Relaxed crystal structures

Zn2SnSe4 (I-42m), relaxed in r2SCAN+rVV10:
{"group": "I-42m", "cell": {"a": 5.627, "c": 11.143}, "sites": [["Zn", "4d", 0, 0.5, 0.25], ["Sn", "2a", 0, 0, 0], ["Se", "8i", 0.229, 0.229, 0.378]]}

Zn2SiO4 (I-42d), relaxed in r2SCAN+rVV10:
{"group": "I-42d", "cell": {"a": 6.992, "c": 6.424}, "sites": [["Zn", "8d", 0.3434, 0.25, 0.125], ["Si", "4a", 0, 0, 0], ["O", "16e", 0.0142, 0.6939, 0.3917]]}

Hg2SiTe4 (I-4), relaxed in r2SCAN+rVV10:
{"group": "I-4", "cell": {"a": 6.092, "c": 12.089}, "sites": [["Hg", "2a", 0, 0, 0], ["Hg", "2c", 0, 0.5, 0.25], ["Si", "2b", 0, 0, 0.5], ["Te", "8g", 0.1933, 0.2588, 0.6315]]}

Zn2GeS4 (I-42m), relaxed in r2SCAN+rVV10:
{"group": "I-42m", "cell": {"a": 5.409, "c": 9.962}, "sites": [["Zn", "4d", 0, 0.5, 0.25], ["Ge", "2a", 0, 0, 0], ["S", "8i", 0.2475, 0.2475, 0.1169]]}

Zn2GeSe4 (I-42m), relaxed in r2SCAN+rVV10:
{"group": "I-42m", "cell": {"a": 5.647, "c": 10.527}, "sites": [["Zn", "4d", 0, 0.5, 0.25], ["Ge", "2a", 0, 0, 0], ["Se", "8i", 0.2454, 0.2454, 0.3843]]}

Cd2GeTe4 (I-4), relaxed in r2SCAN+rVV10:
{"group": "I-4", "cell": {"a": 6.153, "c": 12.134}, "sites": [["Cd", "2a", 0, 0, 0], ["Cd", "2c", 0, 0.5, 0.25], ["Ge", "2b", 0, 0, 0.5], ["Te", "8g", 0.2009, 0.2626, 0.6341]]}

Cd2SnSe4 (I-4), relaxed in r2SCAN+rVV10:
{"group": "I-4", "cell": {"a": 5.822, "c": 11.638}, "sites": [["Cd", "2a", 0, 0, 0], ["Cd", "2c", 0, 0.5, 0.25], ["Sn", "2b", 0, 0, 0.5], ["Se", "8g", 0.2123, 0.2699, 0.6357]]}

Cd2GeSe4 (I-4), relaxed in r2SCAN+rVV10:
{"group": "I-4", "cell": {"a": 5.717, "c": 11.316}, "sites": [["Cd", "2a", 0, 0, 0], ["Cd", "2c", 0, 0.5, 0.25], ["Ge", "2b", 0, 0, 0.5], ["Se", "8g", 0.1958, 0.2581, 0.6311]]}

Hg2SiSe4 (I-42m), relaxed in r2SCAN+rVV10:
{"group": "I-42m", "cell": {"a": 6.041, "c": 10.498}, "sites": [["Hg", "4d", 0, 0.5, 0.25], ["Si", "2a", 0, 0, 0], ["Se", "8i", 0.2382, 0.2382, 0.099]]}

Hg2SnS4 (I-42m), relaxed in r2SCAN+rVV10:
{"group": "I-42m", "cell": {"a": 5.786, "c": 10.819}, "sites": [["Hg", "4d", 0, 0.5, 0.25], ["Sn", "2a", 0, 0, 0], ["S", "8i", 0.2576, 0.2576, 0.1086]]}

Hg2SnSe4 (I-4), relaxed in r2SCAN+rVV10:
{"group": "I-4", "cell": {"a": 5.821, "c": 11.62}, "sites": [["Hg", "2a", 0, 0, 0], ["Hg", "2c", 0, 0.5, 0.25], ["Sn", "2b", 0, 0, 0.5], ["Se", "8g", 0.2069, 0.2734, 0.637]]}
